Relaxed structures: P-3m1 CaMg2N2(0001) on F-43m InAs(110)

10 cells of CaMg2N2(0001) on 4 of InAs(110), with [1-100] along [001]; the film is strained by −0.2% and −2.2% in the plane and +1.0% along its normal. The learned potential PET-MAD placed the film on the substrate, for up to three pairs of terminations. DFT then relaxed up to 6 Å on each side of the interface, with the rest of the substrate held and the rest of the film rigid, and the same atoms of each slab alone.

The interface (44 As, 30 Ca, 44 In, 60 Mg and 60 N atoms), relaxed in r2SCAN+rVV10:
238
Lattice="0 6.0877 0 -17.2187 0 0 0 0 56" pbc="T T F"
As -15.061 1.722 7.533
As -10.756 1.722 7.533
As -6.452 1.722 7.533
As -2.147 1.722 7.533
In -17.216 0.433 8.266
In -12.911 0.433 8.266
In -8.607 0.433 8.266
In -4.302 0.433 8.266
In -15.057 3.034 9.845
In -10.752 3.034 9.845
In -6.447 3.034 9.845
In -2.143 3.034 9.845
As -17.21 4.554 9.967
As -12.905 4.554 9.967
As -8.6 4.554 9.967
As -4.296 4.554 9.967
In -17.215 0.021 12.119
In -12.911 0.021 12.119
In -8.606 0.021 12.119
In -4.301 0.021 12.119
As -15.062 1.553 12.06
As -10.758 1.553 12.06
As -6.453 1.553 12.06
As -2.148 1.553 12.06
In -15.066 3.044 14.236
In -10.762 3.044 14.236
In -6.457 3.044 14.236
In -2.152 3.044 14.236
As -12.914 4.566 14.236
As -8.609 4.566 14.236
As -4.305 4.566 14.236
As 0 4.566 14.236
In -12.914 0 16.389
In -8.609 0 16.389
In -4.305 0 16.389
In 0 0 16.389
As -15.066 1.522 16.389
As -10.762 1.522 16.389
As -6.457 1.522 16.389
As -2.152 1.522 16.389
In -15.066 3.044 18.541
In -10.762 3.044 18.541
In -6.457 3.044 18.541
In -2.152 3.044 18.541
As -12.914 4.566 18.541
As -8.609 4.566 18.541
As -4.305 4.566 18.541
As 0 4.566 18.541
In -12.914 0 20.694
In -8.609 0 20.694
In -4.305 0 20.694
In 0 0 20.694
As -15.066 1.522 20.694
As -10.762 1.522 20.694
As -6.457 1.522 20.694
As -2.152 1.522 20.694
In -15.066 3.044 22.846
In -10.762 3.044 22.846
In -6.457 3.044 22.846
In -2.152 3.044 22.846
As -12.914 4.566 22.846
As -8.609 4.566 22.846
As -4.305 4.566 22.846
As 0 4.566 22.846
In -12.928 0.005 24.968
In -8.616 0.007 24.967
In -4.321 0.009 25.005
In -0.001 0.007 25.008
As -15.08 1.537 24.998
As -10.772 1.523 25.005
As -6.463 1.536 24.995
As -2.161 1.518 24.961
In -2.17 3.088 27.054
As -12.974 4.465 27.071
As -8.582 4.473 27.073
In -15.225 3.031 27.17
In -10.776 3.01 27.195
In -6.333 3.04 27.158
As -4.28 4.667 27.223
As -0.058 4.661 27.224
In -13 0.37 28.7
In -8.563 0.377 28.706
As -2.177 1.889 29.331
In -4.168 0.067 29.448
In -0.204 0.058 29.448
As -15.095 1.702 29.425
As -6.475 1.723 29.418
As -10.785 1.601 29.471
N -3.989 5.517 31.57
N -0.406 5.513 31.57
Mg -2.196 0.575 31.675
Mg -3.911 3.367 31.689
Mg -0.494 3.363 31.685
Mg -15.789 0.499 31.814
Mg -5.829 0.5 31.809
Mg -14.255 3.377 31.809
Mg -10.812 3.369 31.841
Mg -7.367 3.379 31.809
Mg -12.488 0.415 31.921
Mg -9.14 0.416 31.917
N -14.227 5.444 32.545
N -7.397 5.446 32.536
N -12.546 2.41 32.619
N -9.076 2.411 32.618
N -16.015 2.456 32.648
N -10.813 5.424 32.559
N -5.608 2.457 32.65
N -2.203 2.485 32.704
Ca -14.22 1.425 34.129
Ca -10.812 1.429 34.14
Ca -7.404 1.425 34.125
Ca -3.949 1.544 34.114
Ca -0.456 1.545 34.116
Ca -15.841 4.418 34.088
Ca -12.501 4.435 34.064
Ca -9.125 4.435 34.063
Ca -5.785 4.419 34.091
Ca -2.203 4.371 34.189
N -15.987 0.43 35.731
N -5.639 0.429 35.73
N -2.204 0.4 35.686
N -3.906 3.48 35.716
N -0.501 3.479 35.716
N -12.538 0.445 35.773
N -9.088 0.445 35.772
N -14.272 3.485 35.757
N -10.813 3.48 35.768
N -7.353 3.485 35.755
Mg -15.971 2.448 36.301
Mg -5.655 2.447 36.3
Mg -2.204 2.417 36.308
Mg -12.533 2.461 36.308
Mg -9.092 2.461 36.307
Mg -14.242 5.497 36.303
Mg -10.813 5.494 36.3
Mg -7.385 5.497 36.304
Mg -3.943 5.496 36.285
Mg -0.464 5.496 36.285
Mg -15.978 0.44 38.019
Mg -12.535 0.44 38.019
Mg -9.091 0.44 38.019
Mg -5.647 0.44 38.019
Mg -2.204 0.44 38.019
Mg -14.257 3.483 38.019
Mg -10.813 3.483 38.019
Mg -7.369 3.483 38.019
Mg -3.925 3.483 38.019
Mg -0.482 3.483 38.019
N -15.979 2.454 38.583
N -12.535 2.454 38.583
N -9.091 2.454 38.583
N -5.647 2.454 38.583
N -2.204 2.454 38.583
N -14.257 5.498 38.583
N -10.813 5.498 38.583
N -7.369 5.498 38.583
N -3.925 5.498 38.583
N -0.482 5.498 38.583
Ca -14.257 1.448 40.213
Ca -10.813 1.448 40.213
Ca -7.369 1.448 40.213
Ca -3.925 1.448 40.213
Ca -0.482 1.448 40.213
Ca -15.978 4.492 40.213
Ca -12.535 4.492 40.213
Ca -9.091 4.492 40.213
Ca -5.647 4.492 40.213
Ca -2.204 4.492 40.213
N -15.979 0.442 41.843
N -12.535 0.442 41.843
N -9.091 0.442 41.843
N -5.648 0.442 41.843
N -2.204 0.442 41.843
N -14.257 3.486 41.843
N -10.813 3.486 41.843
N -7.369 3.486 41.843
N -3.926 3.486 41.843
N -0.482 3.486 41.843
Mg -15.979 2.456 42.407
Mg -12.535 2.456 42.407
Mg -9.091 2.456 42.407
Mg -5.647 2.456 42.407
Mg -2.204 2.456 42.407
Mg -14.257 5.5 42.407
Mg -10.813 5.5 42.407
Mg -7.369 5.5 42.407
Mg -3.926 5.5 42.407
Mg -0.482 5.5 42.407
Mg -15.978 0.449 44.115
Mg -12.534 0.449 44.115
Mg -9.09 0.449 44.115
Mg -5.647 0.449 44.115
Mg -2.203 0.449 44.115
Mg -14.256 3.493 44.115
Mg -10.812 3.493 44.115
Mg -7.369 3.493 44.115
Mg -3.925 3.493 44.115
Mg -0.481 3.493 44.115
N -15.977 2.464 44.665
N -12.534 2.464 44.665
N -9.09 2.464 44.665
N -5.646 2.464 44.665
N -2.203 2.464 44.665
N -14.256 5.508 44.665
N -10.812 5.508 44.665
N -7.368 5.508 44.665
N -3.924 5.508 44.665
N -0.481 5.508 44.665
Ca -14.25 1.478 46.303
Ca -10.806 1.478 46.303
Ca -7.363 1.478 46.303
Ca -3.919 1.478 46.303
Ca -0.475 1.478 46.303
Ca -15.972 4.522 46.303
Ca -12.528 4.522 46.303
Ca -9.085 4.522 46.303
Ca -5.641 4.522 46.303
Ca -2.197 4.522 46.303
N -15.978 0.477 47.912
N -12.534 0.477 47.912
N -9.091 0.477 47.912
N -5.647 0.477 47.912
N -2.203 0.477 47.912
N -14.256 3.521 47.912
N -10.812 3.521 47.912
N -7.369 3.521 47.912
N -3.925 3.521 47.912
N -0.481 3.521 47.912
Mg -15.979 2.498 48.516
Mg -12.535 2.498 48.516
Mg -9.091 2.498 48.516
Mg -5.647 2.498 48.516
Mg -2.204 2.498 48.516
Mg -14.257 5.542 48.516
Mg -10.813 5.542 48.516
Mg -7.369 5.542 48.516
Mg -3.925 5.542 48.516
Mg -0.482 5.542 48.516

The strained slab of P-3m1 CaMg2N2(0001) alone (30 Ca, 60 Mg and 60 N atoms), relaxed in r2SCAN+rVV10:
150
Lattice="0 6.0877 0 -17.2187 0 0 0 0 30.24" pbc="T T F"
Mg -15.984 0.417 6.816
Mg -12.54 0.417 6.816
Mg -9.097 0.417 6.816
Mg -5.653 0.417 6.816
Mg -2.209 0.417 6.816
Mg -14.262 3.461 6.816
Mg -10.819 3.461 6.816
Mg -7.375 3.461 6.816
Mg -3.931 3.461 6.816
Mg -0.487 3.461 6.816
N -15.984 2.439 7.43
N -12.54 2.439 7.43
N -9.097 2.439 7.43
N -5.653 2.439 7.43
N -2.209 2.439 7.43
N -14.262 5.483 7.43
N -10.818 5.483 7.43
N -7.375 5.483 7.43
N -3.931 5.483 7.43
N -0.487 5.483 7.43
Ca -14.262 1.442 9.025
Ca -10.819 1.442 9.025
Ca -7.375 1.442 9.025
Ca -3.931 1.442 9.024
Ca -0.487 1.442 9.024
Ca -15.984 4.486 9.024
Ca -12.54 4.486 9.024
Ca -9.097 4.486 9.024
Ca -5.653 4.486 9.024
Ca -2.209 4.486 9.024
N -15.985 0.452 10.647
N -12.541 0.452 10.647
N -9.097 0.453 10.647
N -5.653 0.452 10.647
N -2.21 0.452 10.647
N -14.263 3.496 10.647
N -10.819 3.496 10.647
N -7.375 3.496 10.647
N -3.931 3.496 10.647
N -0.488 3.496 10.647
Mg -15.985 2.469 11.213
Mg -12.541 2.469 11.213
Mg -9.097 2.469 11.213
Mg -5.653 2.469 11.213
Mg -2.21 2.469 11.213
Mg -14.263 5.513 11.212
Mg -10.819 5.513 11.212
Mg -7.375 5.513 11.212
Mg -3.932 5.513 11.212
Mg -0.488 5.513 11.212
Mg -15.985 0.46 12.926
Mg -12.541 0.46 12.926
Mg -9.097 0.46 12.926
Mg -5.654 0.46 12.926
Mg -2.21 0.46 12.926
Mg -14.263 3.504 12.926
Mg -10.819 3.504 12.926
Mg -7.375 3.504 12.926
Mg -3.932 3.504 12.926
Mg -0.488 3.504 12.926
N -15.985 2.474 13.49
N -12.541 2.474 13.49
N -9.097 2.474 13.49
N -5.654 2.474 13.49
N -2.21 2.474 13.49
N -14.263 5.518 13.49
N -10.819 5.518 13.49
N -7.375 5.518 13.49
N -3.932 5.518 13.49
N -0.488 5.518 13.49
Ca -14.263 1.468 15.119
Ca -10.819 1.468 15.119
Ca -7.375 1.468 15.119
Ca -3.932 1.468 15.119
Ca -0.488 1.468 15.119
Ca -15.985 4.512 15.119
Ca -12.541 4.512 15.119
Ca -9.097 4.512 15.119
Ca -5.653 4.512 15.119
Ca -2.21 4.512 15.119
N -15.985 0.463 16.75
N -12.541 0.463 16.75
N -9.098 0.463 16.75
N -5.654 0.463 16.75
N -2.21 0.463 16.75
N -14.263 3.506 16.75
N -10.819 3.506 16.75
N -7.376 3.506 16.75
N -3.932 3.506 16.75
N -0.488 3.506 16.75
Mg -15.985 2.477 17.314
Mg -12.541 2.477 17.314
Mg -9.097 2.477 17.314
Mg -5.654 2.477 17.314
Mg -2.21 2.477 17.314
Mg -14.263 5.521 17.314
Mg -10.819 5.521 17.314
Mg -7.376 5.521 17.314
Mg -3.932 5.521 17.314
Mg -0.488 5.521 17.314
Mg -15.984 0.47 19.021
Mg -12.54 0.47 19.021
Mg -9.097 0.47 19.021
Mg -5.653 0.47 19.021
Mg -2.209 0.47 19.021
Mg -14.262 3.514 19.021
Mg -10.818 3.514 19.021
Mg -7.375 3.514 19.021
Mg -3.931 3.514 19.021
Mg -0.487 3.514 19.021
N -15.984 2.484 19.571
N -12.54 2.484 19.571
N -9.096 2.484 19.571
N -5.653 2.484 19.571
N -2.209 2.484 19.571
N -14.262 5.528 19.571
N -10.818 5.528 19.571
N -7.374 5.528 19.571
N -3.931 5.528 19.571
N -0.487 5.528 19.571
Ca -14.256 1.498 21.21
Ca -10.813 1.498 21.21
Ca -7.369 1.498 21.21
Ca -3.925 1.498 21.21
Ca -0.481 1.498 21.21
Ca -15.978 4.542 21.21
Ca -12.534 4.542 21.21
Ca -9.091 4.542 21.21
Ca -5.647 4.542 21.21
Ca -2.203 4.542 21.21
N -15.984 0.497 22.819
N -12.54 0.497 22.819
N -9.097 0.497 22.819
N -5.653 0.497 22.819
N -2.209 0.497 22.819
N -14.262 3.541 22.819
N -10.819 3.541 22.819
N -7.375 3.541 22.819
N -3.931 3.541 22.819
N -0.487 3.541 22.819
Mg -15.985 2.519 23.422
Mg -12.541 2.519 23.422
Mg -9.097 2.519 23.422
Mg -5.654 2.519 23.422
Mg -2.21 2.519 23.422
Mg -14.263 5.563 23.422
Mg -10.819 5.563 23.422
Mg -7.375 5.563 23.422
Mg -3.932 5.563 23.422
Mg -0.488 5.563 23.422
